Relaxed surfaces of Rh2BiTe3 (Pc)

Miller indices refer to the conventional cell with roughly a = 6.8 Å, b = 6.5 Å, c = 6.8 Å, beta = 106.4°. A slab's termination, or an adsorbate's site, needn't be the most stable one. Unless it was free, the lattice is the bulk crystal's, which may come from another functional.

A (100) slab (4 Bi, 8 Rh and 12 Te atoms), relaxed in RPBE with the first 16 atoms held:
24
Lattice="6.5948 0 0 0 6.933 0 0 0 25.8848" pbc="T T F"
Te 4.06 3.018 5.954
Te 2.535 6.485 5.954
Rh 1.807 1.945 6.825
Rh 4.788 5.412 6.825
Bi 5.852 0.999 7.317
Bi 0.743 4.466 7.317
Te 2.534 1.931 9.251
Te 4.061 5.398 9.251
Rh 4.936 0.949 10.048
Rh 1.658 4.415 10.048
Te 5.824 3.435 10.764
Te 0.771 6.901 10.764
Te 4.082 0.973 12.621
Te 2.513 4.439 12.621
Rh 4.893 3.457 13.302
Rh 1.702 6.924 13.302
Bi 0.73 2.444 13.989
Bi 5.865 5.911 13.989
Te 4.07 3.385 15.962
Te 2.525 6.852 15.962
Rh 1.606 2.429 16.528
Rh 4.989 5.896 16.528
Te 5.869 1.394 17.282
Te 0.726 4.86 17.282

A (100) slab with C added as an adsorbate (4 Bi, 1 C, 8 Rh and 12 Te atoms), relaxed in RPBE with the first 16 atoms held:
25
Lattice="6.5948 0 0 0 6.933 0 0 0 25.8848" pbc="T T F"
Te 5.866 1.409 6.044
Te 0.728 4.875 6.044
Rh 1.615 2.439 6.794
Rh 4.979 5.906 6.794
Te 4.076 3.392 7.395
Te 2.519 6.858 7.395
Bi 0.757 2.472 9.323
Bi 5.837 5.939 9.323
Rh 4.893 3.457 10.083
Rh 1.702 6.924 10.083
Te 4.082 0.973 10.764
Te 2.513 4.439 10.764
Te 5.824 3.435 12.621
Te 0.771 6.901 12.621
Rh 4.936 0.949 13.336
Rh 1.658 4.415 13.336
Te 2.538 1.933 14.078
Te 4.046 5.421 14.096
Bi 5.706 0.918 16.045
Bi 0.708 4.461 16.024
Rh 4.728 5.337 16.573
Rh 1.632 1.894 17.051
Te 4.109 2.94 17.535
Te 2.495 6.279 17.633
C 0.809 2.306 18.459

A (100) slab with C added as an adsorbate (4 Bi, 1 C, 8 Rh and 12 Te atoms), relaxed in RPBE with the first 16 atoms held:
25
Lattice="6.5948 0 0 0 6.933 0 0 0 25.8848" pbc="T T F"
Te 5.866 1.409 6.044
Te 0.728 4.875 6.044
Rh 1.615 2.439 6.794
Rh 4.979 5.906 6.794
Te 4.076 3.392 7.395
Te 2.519 6.858 7.395
Bi 0.757 2.472 9.323
Bi 5.837 5.939 9.323
Rh 4.893 3.457 10.083
Rh 1.702 6.924 10.083
Te 4.082 0.973 10.764
Te 2.513 4.439 10.764
Te 5.824 3.435 12.621
Te 0.771 6.901 12.621
Rh 4.936 0.949 13.336
Rh 1.658 4.415 13.336
Te 2.537 1.966 14.077
Te 4.042 5.416 14.094
Bi 5.917 1.044 16.022
Bi 0.818 4.455 16.061
Rh 1.865 1.953 16.547
Rh 4.646 4.845 16.583
C 4.814 2.982 16.732
Te 2.651 6.517 17.464
Te 3.536 3.019 18.418

A (100) slab with CH3 added as an adsorbate (4 Bi, 1 C, 3 H, 8 Rh and 12 Te atoms), relaxed in RPBE with the first 16 atoms held:
28
Lattice="6.5948 0 0 0 6.933 0 0 0 25.8848" pbc="T T F"
Te 5.866 1.409 6.044
Te 0.728 4.875 6.044
Rh 1.615 2.439 6.794
Rh 4.979 5.906 6.794
Te 4.076 3.392 7.395
Te 2.519 6.858 7.395
Bi 0.757 2.472 9.323
Bi 5.837 5.939 9.323
Rh 4.893 3.457 10.083
Rh 1.702 6.924 10.083
Te 4.082 0.973 10.764
Te 2.513 4.439 10.764
Te 5.824 3.435 12.621
Te 0.771 6.901 12.621
Rh 4.936 0.949 13.336
Rh 1.658 4.415 13.336
Te 2.567 1.97 14.069
Te 4.054 5.403 14.114
Bi 5.852 1.003 16.013
Bi 0.771 4.46 16.038
Rh 1.825 1.944 16.485
Rh 4.863 5.418 16.672
Te 2.532 6.483 17.347
Te 4.061 2.967 17.443
C 5.525 5.664 18.717
H 5.914 6.677 18.873
H 6.31 4.94 18.964
H 4.682 5.507 19.4

A (100) slab with CH3 added as an adsorbate (4 Bi, 1 C, 3 H, 8 Rh and 12 Te atoms), relaxed in RPBE with the first 16 atoms held:
28
Lattice="6.5948 0 0 0 6.933 0 0 0 25.8848" pbc="T T F"
Te 4.06 3.018 5.954
Te 2.535 6.485 5.954
Rh 1.807 1.945 6.825
Rh 4.788 5.412 6.825
Bi 5.852 0.999 7.317
Bi 0.743 4.466 7.317
Te 2.534 1.931 9.251
Te 4.061 5.398 9.251
Rh 4.936 0.949 10.048
Rh 1.658 4.415 10.048
Te 5.824 3.435 10.764
Te 0.771 6.901 10.764
Te 4.082 0.973 12.621
Te 2.513 4.439 12.621
Rh 4.893 3.457 13.302
Rh 1.702 6.924 13.302
Bi 5.866 5.914 13.98
Bi 0.749 2.471 14.056
Te 4.07 3.419 15.945
Te 2.499 6.878 15.938
Rh 4.977 5.928 16.512
Rh 1.623 2.46 16.692
Te 5.825 1.434 17.283
Te 0.709 4.945 17.351
C 2.228 2.295 18.772
H 2.616 1.282 18.939
H 3.01 3.033 18.99
H 1.372 2.471 19.436
